Relaxed structures from a DFT study of a stack of monoclinic HfO2(001) between TaN(001) electrodes

They can include metastable forms and reference structures, such as a clean host or a free molecule. Learned potentials proposed many of the starting structures, and made any amorphous part.

A periodic cell (Hf60N65O120Ta65), relaxed in r2SCAN:
310
Lattice="11.465 0 0 0.1213 11.555 0 -0.4724 -0.1275 27.6599" pbc="T T T"
N 3.851 3.571 0.007
Ta 7.635 6.772 0.05
Ta 5.313 8.232 0.002
N 7.373 8.998 0.022
Ta 2.704 10.206 0.038
Ta 6.747 11.218 0.003
Ta 11.324 0.108 0.084
Ta 8.793 2.343 0.058
Ta 1.749 3.232 0.095
Ta 5.956 3.809 0.105
Ta 10.254 4.704 0.143
Ta 0.943 7.465 0.139
Ta 9.678 9.308 0.113
N 9.236 11.525 0.104
N 8.105 4.44 0.173
N 0.956 5.238 0.156
Ta 3.141 5.773 0.229
N 3.088 7.966 0.242
Ta 6.187 1.681 1.979
Ta 5.808 6.423 2.032
Ta 9.964 7.347 2.039
Ta 4.604 10.736 2.041
Ta 2.142 0.7 2.138
Ta 10.69 2.687 2.063
Ta 0.285 9.767 2.052
N 6.906 11.111 2.146
Ta 9.236 0.066 2.218
N 11.383 0.52 2.171
N 8.393 2.05 2.19
N 1.462 3.04 2.201
Ta 3.602 3.734 2.199
N 5.997 3.996 2.22
N 10.354 4.996 2.229
N 7.967 6.632 2.169
N 5.137 8.545 2.172
Ta 7.375 8.84 2.22
N 2.472 9.995 2.197
N 4.095 1.464 2.299
Ta 8.222 4.211 2.342
Ta 1.149 5.302 2.308
N 3.886 5.842 2.251
N 0.601 7.572 2.311
Ta 2.763 7.697 2.28
N 9.501 9.507 2.314
N 4.651 10.514 4.232
N 1.942 0.998 4.311
N 6.346 1.822 4.281
N 10.923 2.603 4.32
N 3.931 3.548 4.329
Ta 6.206 3.947 4.35
Ta 10.127 4.544 4.307
N 8.071 5.014 4.289
Ta 7.783 7.024 4.302
N 9.989 7.341 4.311
N 7.462 9.255 4.284
N 0.446 9.762 4.271
Ta 2.551 10.372 4.348
N 8.773 0.047 4.404
Ta 11.125 0.441 4.372
Ta 8.553 2.187 4.399
Ta 1.716 3.289 4.363
N 0.655 5.178 4.352
Ta 3.366 5.803 4.381
N 5.604 6.243 4.351
N 3.009 8.053 4.404
Ta 5.354 8.414 4.359
Ta 9.741 9.608 4.427
Ta 4.223 1.212 4.499
Ta 0.764 7.345 4.481
Ta 6.687 11.232 4.456
Ta 8.174 4.321 6.285
N 10.356 4.67 6.428
Ta 1.038 5.211 6.446
N 8.011 6.677 6.438
Ta 7.272 8.792 6.361
N 0.183 0.686 6.478
Ta 2.303 0.824 6.499
Ta 10.56 2.489 6.537
N 1.474 3.052 6.489
Ta 3.595 3.88 6.476
N 5.988 4.057 6.516
N 3.796 6.016 6.536
Ta 10.13 6.915 6.513
Ta 2.693 7.817 6.514
N 0.562 8.007 6.509
N 5 8.476 6.503
N 9.484 9.301 6.53
Ta 0.145 10.067 6.458
N 2.466 10.133 6.475
Ta 4.731 10.638 6.492
N 7.029 10.999 6.548
Ta 8.993 0.025 6.611
Ta 6.284 1.613 6.576
N 4.181 1.888 6.583
N 8.353 2.225 6.646
Ta 5.817 6.357 6.63
Ta 11.165 0.523 8.549
N 8.146 4.458 8.501
Ta 10.182 4.976 8.534
Ta 3.027 5.849 8.538
Ta 0.602 7.231 8.515
Ta 4.326 0.919 8.571
Ta 1.916 3.207 8.58
N 3.875 3.825 8.612
Ta 6.041 4.231 8.637
Ta 7.721 6.628 8.642
Ta 5.428 8.37 8.58
N 7.4 8.859 8.573
Ta 9.603 9.486 8.611
N 0.145 9.802 8.626
Ta 2.132 10.376 8.57
N 4.743 10.378 8.604
N 2.081 1.014 8.664
Ta 8.483 1.94 8.737
N 9.899 7.168 8.66
N 2.637 8.123 8.743
Ta 6.919 11.096 8.65
N 10.511 2.737 8.773
N 0.947 5.087 8.766
N 6.306 1.776 8.857
N 5.455 6.233 8.929
N 9.112 11.512 8.968
O 0.026 1.267 10.643
O 10.069 5.039 10.581
O 5.139 8.248 10.622
O 1.756 10.192 10.633
O 4.208 0.082 10.691
O 2.377 3.073 10.666
O 6.339 4.205 10.735
O 3.153 6.161 10.7
O 0.435 7.4 10.653
O 9.489 8.93 10.652
O 6.883 10.697 10.668
Hf 2.281 8.149 10.819
O 7.701 6.699 10.856
Hf 10.514 3.096 11.012
Hf 5.756 6.211 11.136
Hf 9.944 6.954 11.446
Hf 3.404 1.611 11.563
Hf 5.105 10.017 11.626
Hf 7.178 2.582 11.701
Hf 8.439 10.116 11.818
Hf 2.506 4.682 11.939
Hf 0.543 11.336 11.881
O 5.216 2.168 12.186
O 0.524 4.314 12.228
O 9.985 11.27 12.186
O 3.361 9.034 12.311
O 9.178 2.794 12.608
O 4.475 5.015 12.712
O 2.184 0.476 12.751
O 6.741 9.65 12.944
O 7.547 0.646 12.999
O 9.722 5.523 13.114
O 5.672 7.182 13.062
O 2.976 2.957 13.211
O 9.037 8.397 13.163
O 0.842 9.718 13.167
O -0.053 1.21 13.545
O 6.906 3.655 13.455
O 2.195 6.021 13.489
O 4.627 10.89 13.472
Hf 0.148 5.554 13.921
Hf 9.41 0.932 13.95
Hf 4.913 3.28 14.012
Hf 2.727 10.105 14.002
Hf 7.216 7.901 14.119
Hf 8.635 4.288 14.336
Hf 4.062 6.515 14.311
Hf 10.904 8.76 14.293
Hf 6.388 11.263 14.444
Hf 1.618 1.913 14.459
O 9.889 10.61 14.696
O 0.776 3.73 14.847
O 7.717 6.075 14.8
O 3.263 8.358 14.826
O 5.437 1.529 14.888
O 9.489 2.557 15.327
O 4.967 4.891 15.349
O 0.359 7.17 15.329
O 2.587 0.241 15.383
O 7.244 9.517 15.422
O 7.951 0.507 15.665
O 3.415 2.81 15.74
O 10.27 5.089 15.654
O 5.741 7.434 15.698
O 1.221 9.699 15.662
O 9.77 8.468 16.102
O 7.512 3.915 16.185
O 2.979 6.196 16.153
O 5.274 10.862 16.205
O 0.636 1.605 16.275
Hf 11.188 3.422 16.619
Hf 6.612 5.718 16.621
Hf 2.068 8.013 16.57
Hf 8.973 10.346 16.578
Hf 4.282 1.139 16.66
Hf 8.003 2.14 17.032
Hf 10.335 6.724 16.992
Hf 5.794 9.067 17.046
Hf 1.268 11.322 17.015
Hf 3.443 4.447 17.052
O 10.708 11.084 17.333
O 8.338 6.389 17.428
O 3.793 8.709 17.438
O 6.023 1.754 17.519
O 1.459 4.08 17.478
O 0.764 7.007 17.939
O 3.009 0.089 18.005
O 9.899 2.382 18.008
O 5.344 4.708 18.018
O 7.683 9.331 17.964
O 1.516 9.465 18.225
O 8.316 0.248 18.255
O 10.639 4.838 18.276
O 6.089 7.163 18.333
O 3.768 2.563 18.378
O 9.976 7.691 18.835
O 0.763 0.797 18.926
O 7.65 3.179 18.885
O 3.08 5.498 18.858
O 5.421 10.137 18.855
Hf 10.222 0.505 19.212
Hf 7.981 7.424 19.245
Hf 3.413 9.775 19.197
Hf 5.652 2.846 19.325
Hf 1.064 5.166 19.262
Hf 0.254 8.433 19.583
Hf 7.155 10.83 19.607
Hf 2.466 1.592 19.719
Hf 9.405 3.827 19.673
Hf 4.815 6.125 19.702
O 10.593 10.134 19.825
O 8.474 5.625 20.102
O 3.973 7.974 20.076
O 6.217 1.119 20.22
O 1.578 3.425 20.191
O 1.188 6.804 20.527
O 7.995 9.125 20.499
O 3.52 11.449 20.597
O 10.292 2.146 20.661
O 5.714 4.465 20.676
O 1.954 9.37 20.748
O 8.721 0.11 20.857
O 10.99 4.737 20.898
O 6.531 6.994 21.012
O 4.202 2.452 21.076
O 3.64 5.765 21.504
O 10.69 8.113 21.502
O 6.111 10.547 21.481
O 1.506 1.322 21.55
O 8.273 3.44 21.619
Hf 9.715 9.862 21.741
Hf 2.753 7.621 21.771
Hf 0.435 3.068 21.934
Hf 7.399 5.249 21.905
Hf 5.122 0.813 22.033
O 0.043 10.849 22.138
Hf 2.13 10.984 22.122
Hf 6.455 8.739 22.16
Hf 8.724 1.577 22.268
Hf 10.836 6.281 22.436
Hf 4.215 4.125 22.5
O 4.52 8.174 22.749
O 8.898 6.007 22.977
O 8.316 8.907 22.983
O 6.841 1.362 23.09
O 2.26 3.415 23.071
O 1.501 6.696 23.202
O 2.281 9.121 23.246
O 4 11.18 23.195
O 5.922 5.043 23.294
O 10.451 2.014 23.358
O 0 4.51 23.378
O 9.179 11.295 23.431
O 4.544 2.221 23.735
O 1.581 0.441 24.047
Hf -0.385 -0.059 24.084
O 6.157 9.459 24.084
O 10.813 7.097 24.309
O 3.588 5.073 24.375
Hf 4.103 9.387 24.402
O -0.302 9.633 24.502
Hf 1.592 5.029 24.567
Hf 7.963 10.116 24.648
Hf 2.724 1.887 24.716
Hf 1.064 8.275 24.718
Hf 6.132 1.847 25.218
Hf 5.316 5.794 25.329
Hf 9.224 6.701 25.449
Hf 10.201 2.741 25.527
O 1.231 3.133 25.528
O 8.225 2.25 25.565
O 7.226 6.419 25.564
O 4.584 7.776 25.559
O 6.768 11.407 25.618
O 5.736 3.796 25.721
O 9.855 4.744 25.679
O 8.909 8.815 25.721
O 2.427 9.536 25.67
O 10.64 0.67 25.818
O 1.468 6.568 25.909
N 0.009 9.425 27.435
N 6.093 1.658 27.463
N 5.022 5.869 27.506
N 9.492 6.86 27.545
N 4.329 10.438 27.469
N 1.551 0.772 27.625
Ta 3.804 1.195 27.599
N 10.546 2.519 27.585
